Relaxed structures from a DFT study of N on O's site next to interstitial H in HfO2 (Pca21); at a 4-fold site of O

They can include metastable forms, forms that only their symmetry keeps from distorting, and reference structures, such as a clean host or a free molecule. Many lattices were held, and may come from another functional. Learned potentials proposed many of the starting structures, and made any amorphous part.

A supercell with the defect (1 H, 32 Hf, 1 N and 63 O atoms, charge -2), relaxed in r2SCAN:
97
Lattice="10.4922 0 0 0 5.0301 10.1176 5.2461 -10.0602 0" pbc="T T T"
Hf 5.413 -8.885 0.013
Hf 10.615 -8.842 -0.001
Hf 5.575 -3.859 0.045
Hf 2.776 -1.178 0.007
Hf 8.015 -1.221 0.009
H 7.524 -3.625 0.516
O 6.611 -0.224 1.23
O 9.253 0.2 1.248
O 11.897 -5.233 1.265
O 9.3 -4.887 1.267
O 4.025 -4.811 1.255
O 1.386 -0.212 1.275
O 4 0.2 1.263
O 6.568 -5.415 1.359
O 11.185 -7.916 1.823
O 8.571 -7.215 1.819
O 13.81 -7.191 1.814
O 11.174 -2.883 1.828
O 5.899 -7.966 1.88
O 5.887 -2.9 1.929
O 3.281 -2.145 1.857
O 8.559 -2.094 1.903
Hf 5.052 -6.208 2.549
Hf 10.311 -6.219 2.537
Hf 7.677 -3.884 2.452
Hf 12.945 -3.87 2.532
Hf 5.047 -1.169 2.523
Hf 10.329 -1.166 2.534
Hf 7.702 1.15 2.487
Hf 2.438 1.185 2.53
O 6.484 -0.213 3.737
O 6.472 -5.227 3.829
O 11.709 -5.235 3.801
O 3.839 -4.843 3.802
O 9.094 -4.831 3.789
O 1.226 -0.199 3.812
O 3.836 0.178 3.78
O 9.102 0.203 3.777
O 12.431 -7.901 4.284
O 9.776 -7.207 4.319
O 15.052 -7.195 4.367
O 7.187 -2.878 4.359
O 12.432 -2.883 4.36
O 4.558 -2.154 4.371
O 9.83 -2.163 4.367
O 1.944 2.163 4.379
Hf 8.062 -1.196 5.022
Hf 5.418 1.147 4.983
Hf 8.072 -6.184 5.088
Hf 13.289 -6.221 5.072
Hf 10.666 -3.884 5.082
Hf 5.446 -3.848 5.074
Hf 2.802 -1.187 5.077
Hf 10.675 1.176 5.063
O 6.645 -0.212 6.237
O 11.946 -5.215 6.344
O 14.547 -4.825 6.334
O 11.905 -0.182 6.327
O 4.041 0.208 6.303
O 9.278 0.175 6.295
O 6.673 -5.224 6.352
O 9.324 -4.87 6.351
O 5.95 2.171 6.677
O 8.616 2.85 6.824
O 5.957 -2.865 6.904
O 11.2 -2.84 6.865
O 8.573 -2.172 6.865
O 3.319 -2.145 6.887
O 0.709 2.165 6.889
O 3.354 2.865 6.922
Hf 7.645 1.135 7.529
Hf 15.546 -6.209 7.59
Hf 7.713 -3.86 7.615
Hf 12.942 -3.828 7.609
Hf 10.322 -1.153 7.574
Hf 5.126 -1.121 7.616
Hf 2.474 1.17 7.587
Hf 5.182 3.743 7.704
O 11.641 -5.057 8.845
O 11.721 -0.199 8.85
N 6.528 -0.138 8.841
O 3.832 0.185 8.833
O 9.14 0.271 8.823
O 6.434 -5.229 8.868
O 9.059 -4.863 8.87
O 14.287 -4.875 8.862
O 6.906 2.556 8.938
O 12.404 -2.817 9.43
O 4.543 -2.184 9.407
O 9.758 -2.135 9.366
O 1.893 2.163 9.408
O 9.741 2.845 9.438
O 7.18 -2.885 9.452
O 4.499 2.836 9.483
Hf 8.002 -1.089 10.077
Hf 13.311 -1.14 10.11
Hf 10.668 1.148 10.111

A supercell with the defect (1 H, 32 Hf, 1 N and 63 O atoms, charge -2), relaxed in HSE06:
97
Lattice="10.4922 0 0 0 5.0301 10.1176 5.2461 -10.0602 0" pbc="T T T"
Hf 5.415 -8.879 0.024
Hf 10.613 -8.838 0.004
Hf 13.308 -6.176 -0.001
Hf 10.666 -3.879 0
Hf 2.776 -1.185 0.015
Hf 8.022 -1.221 0.017
Hf 5.578 -3.856 0.053
H 7.533 -3.655 0.509
O 6.627 -0.209 1.231
O 11.908 -5.221 1.266
O 9.308 -4.895 1.272
O 4.036 -4.821 1.256
O 1.399 -0.203 1.28
O 4.014 0.189 1.267
O 9.266 0.191 1.254
O 6.572 -5.412 1.373
O 11.195 -7.903 1.81
O 8.578 -7.226 1.81
O 13.82 -7.202 1.802
O 11.184 -2.871 1.815
O 3.293 -2.156 1.845
O 5.908 -7.958 1.871
O 5.905 -2.881 1.909
O 8.573 -2.107 1.885
Hf 10.31 -6.224 2.544
Hf 7.676 -3.882 2.454
Hf 12.945 -3.867 2.537
Hf 5.049 -1.169 2.531
Hf 10.329 -1.17 2.542
Hf 2.44 1.189 2.539
Hf 7.702 1.155 2.496
Hf 5.053 -6.21 2.554
O 6.47 -0.198 3.741
O 6.457 -5.215 3.837
O 11.696 -5.223 3.801
O 3.825 -4.856 3.802
O 9.08 -4.843 3.793
O 1.214 -0.188 3.816
O 3.827 0.169 3.785
O 9.087 0.19 3.782
O 12.422 -7.889 4.276
O 9.769 -7.217 4.311
O 7.179 -2.864 4.346
O 12.424 -2.871 4.344
O 7.181 -7.886 4.368
O 15.043 -7.208 4.356
O 4.55 -2.166 4.356
O 9.821 -2.173 4.356
Hf 8.062 -1.2 5.033
Hf 5.418 1.152 4.997
Hf 8.07 -6.186 5.095
Hf 13.291 -6.224 5.078
Hf 10.666 -3.881 5.086
Hf 5.449 -3.842 5.083
Hf 2.803 -1.192 5.084
Hf 10.675 1.18 5.071
O 6.66 -0.197 6.244
O 11.962 -5.2 6.339
O 14.564 -4.838 6.335
O 11.919 -0.172 6.331
O 4.055 0.195 6.308
O 9.291 0.165 6.301
O 6.689 -5.21 6.358
O 9.339 -4.883 6.353
O 5.959 2.182 6.68
O 8.621 2.843 6.818
O 5.967 -2.852 6.892
O 11.207 -2.829 6.851
O 3.327 -2.162 6.87
O 8.581 -2.183 6.856
O 0.716 2.176 6.877
O 3.359 2.852 6.907
Hf 7.645 1.141 7.545
Hf 15.546 -6.212 7.597
Hf 7.711 -3.853 7.626
Hf 12.939 -3.826 7.614
Hf 10.323 -1.157 7.582
Hf 5.126 -1.123 7.627
Hf 2.472 1.173 7.594
Hf 5.174 3.743 7.708
O 11.62 -5.046 8.838
N 6.52 -0.131 8.847
O 3.813 0.164 8.83
O 9.131 0.26 8.829
O 6.419 -5.217 8.873
O 9.042 -4.874 8.876
O 14.272 -4.885 8.863
O 11.707 -0.188 8.854
O 6.909 2.56 8.952
O 7.169 -2.873 9.442
O 12.394 -2.807 9.414
O 4.534 -2.195 9.397
O 9.746 -2.146 9.356
O 1.884 2.172 9.396
O 9.736 2.836 9.425
O 4.489 2.821 9.465
Hf 7.997 -1.085 10.084

A supercell with the defect (1 H, 32 Hf, 1 N and 63 O atoms, charge -2), relaxed in PBEsol:
97
Lattice="10.4922 0 0 0 5.0301 10.1176 5.2461 -10.0602 0" pbc="T T T"
Hf 5.415 -8.884 0.012
Hf 5.575 -3.861 0.04
Hf 2.777 -1.175 0.005
Hf 8.014 -1.223 0.007
H 7.54 -3.636 0.495
O 6.61 -0.223 1.235
O 11.895 -5.235 1.27
O 9.3 -4.882 1.274
O 4.023 -4.81 1.262
O 1.386 -0.211 1.28
O 4 0.202 1.268
O 9.252 0.2 1.253
O 6.566 -5.413 1.362
O 11.185 -7.918 1.823
O 8.57 -7.211 1.818
O 13.809 -7.191 1.81
O 11.176 -2.882 1.825
O 5.899 -7.965 1.878
O 5.894 -2.899 1.917
O 3.282 -2.145 1.854
O 8.559 -2.096 1.898
Hf 5.047 -6.207 2.548
Hf 10.311 -6.22 2.537
Hf 7.676 -3.888 2.452
Hf 12.943 -3.87 2.531
Hf 5.046 -1.169 2.518
Hf 10.327 -1.164 2.531
Hf 7.701 1.147 2.484
Hf 2.437 1.186 2.529
O 6.487 -0.217 3.74
O 6.473 -5.229 3.833
O 11.71 -5.236 3.807
O 3.839 -4.842 3.809
O 9.094 -4.829 3.796
O 1.227 -0.201 3.816
O 3.837 0.178 3.783
O 9.103 0.204 3.782
O 12.431 -7.904 4.283
O 9.775 -7.207 4.319
O 15.05 -7.194 4.367
O 7.185 -2.879 4.353
O 12.431 -2.885 4.359
O 4.557 -2.155 4.365
O 9.829 -2.163 4.363
O 1.944 2.161 4.378
Hf 8.064 -1.196 5.019
Hf 5.419 1.144 4.978
Hf 8.072 -6.183 5.088
Hf 13.289 -6.221 5.073
Hf 10.666 -3.885 5.081
Hf 5.447 -3.85 5.073
Hf 2.803 -1.187 5.075
Hf 10.677 1.175 5.061
O 6.641 -0.216 6.239
O 11.943 -5.216 6.35
O 14.544 -4.823 6.34
O 11.903 -0.184 6.331
O 4.04 0.209 6.307
O 9.275 0.178 6.299
O 6.67 -5.225 6.357
O 9.323 -4.87 6.358
O 5.95 2.169 6.675
O 8.614 2.852 6.829
O 5.957 -2.866 6.9
O 11.2 -2.843 6.865
O 8.574 -2.171 6.86
O 3.319 -2.143 6.886
O 0.71 2.164 6.887
O 3.354 2.867 6.92
Hf 7.641 1.13 7.526
Hf 15.544 -6.208 7.59
Hf 7.712 -3.858 7.614
Hf 12.942 -3.83 7.608
Hf 10.32 -1.152 7.572
Hf 5.124 -1.119 7.613
Hf 2.473 1.17 7.585
Hf 5.182 3.742 7.703
N 6.529 -0.141 8.84
O 3.836 0.19 8.84
O 9.141 0.275 8.826
O 6.438 -5.229 8.873
O 11.648 -5.065 8.853
O 9.064 -4.859 8.875
O 14.29 -4.872 8.869
O 11.724 -0.201 8.854
O 6.897 2.551 8.937
O 7.179 -2.881 9.449
O 12.402 -2.819 9.428
O 4.541 -2.181 9.404
O 9.756 -2.131 9.365
O 1.893 2.163 9.405
O 9.742 2.847 9.435
O 4.497 2.838 9.482
Hf 10.616 -3.811 10.114
Hf 8.004 -1.079 10.077
Hf 13.312 -1.139 10.108
Hf 10.671 1.148 10.11

A supercell with the defect (1 H, 32 Hf, 1 N and 63 O atoms, charge -2), relaxed in RPBE:
97
Lattice="10.4922 0 0 0 5.0301 10.1176 5.2461 -10.0602 0" pbc="T T T"
Hf 5.574 -3.862 0.03
Hf 8.006 -1.238 0.007
H 7.536 -3.583 0.507
O 6.59 -0.244 1.226
O 9.236 0.209 1.239
O 6.561 -5.414 1.336
O 11.883 -5.25 1.26
O 9.288 -4.871 1.26
O 4.011 -4.795 1.252
O 1.369 -0.223 1.266
O 3.983 0.216 1.256
O 11.167 -7.938 1.844
O 8.555 -7.194 1.836
O 13.793 -7.173 1.831
O 11.157 -2.901 1.848
O 5.883 -7.978 1.894
O 3.26 -2.126 1.877
O 8.537 -2.073 1.938
O 5.868 -2.926 1.95
Hf 7.679 -3.886 2.448
Hf 5.049 -6.206 2.54
Hf 10.312 -6.216 2.527
Hf 12.944 -3.872 2.524
Hf 5.044 -1.171 2.509
Hf 10.33 -1.162 2.525
Hf 7.702 1.144 2.473
Hf 2.437 1.184 2.52
O 6.504 -0.236 3.729
O 11.725 -5.251 3.798
O 6.492 -5.246 3.816
O 3.856 -4.826 3.8
O 9.112 -4.814 3.784
O 1.243 -0.215 3.804
O 3.849 0.189 3.77
O 9.121 0.223 3.77
O 12.448 -7.921 4.297
O 9.788 -7.191 4.332
O 15.069 -7.173 4.385
O 7.204 -2.903 4.384
O 12.449 -2.904 4.382
O 4.575 -2.136 4.391
O 9.849 -2.145 4.386
O 1.96 2.144 4.398
Hf 8.065 -1.194 5.007
Hf 5.42 1.142 4.964
Hf 8.073 -6.181 5.078
Hf 13.287 -6.219 5.064
Hf 5.444 -3.855 5.062
Hf 10.667 -3.887 5.075
Hf 2.803 -1.185 5.069
Hf 10.677 1.174 5.052
O 6.625 -0.236 6.227
O 6.649 -5.245 6.343
O 11.924 -5.234 6.346
O 9.302 -4.852 6.347
O 14.523 -4.807 6.331
O 11.889 -0.197 6.319
O 4.026 0.225 6.296
O 9.261 0.189 6.285
O 5.934 2.154 6.674
O 8.605 2.861 6.835
O 5.938 -2.887 6.923
O 11.186 -2.859 6.886
O 8.557 -2.153 6.882
O 3.304 -2.12 6.915
O 0.697 2.146 6.909
O 3.342 2.887 6.944
Hf 7.64 1.125 7.51
Hf 15.542 -6.207 7.581
Hf 7.712 -3.865 7.599
Hf 12.945 -3.832 7.604
Hf 5.128 -1.117 7.604
Hf 10.32 -1.15 7.562
Hf 2.476 1.169 7.577
Hf 5.187 3.742 7.699
O 11.741 -0.215 8.842
N 6.541 -0.147 8.83
O 3.861 0.216 8.836
O 9.15 0.289 8.813
O 6.451 -5.245 8.86
O 11.666 -5.073 8.851
O 14.304 -4.866 8.861
O 9.08 -4.846 8.861
O 6.892 2.548 8.92
O 4.559 -2.163 9.424
O 9.777 -2.114 9.383
O 1.91 2.147 9.427
O 7.196 -2.902 9.466
O 12.422 -2.836 9.455
O 4.511 2.858 9.513
O 9.752 2.857 9.458
Hf 5.411 -3.861 10.116
Hf 10.617 -3.813 10.108
Hf 8.005 -1.09 10.064
Hf 13.316 -1.134 10.1
Hf 10.672 1.143 10.102
Hf 2.776 3.86 10.113
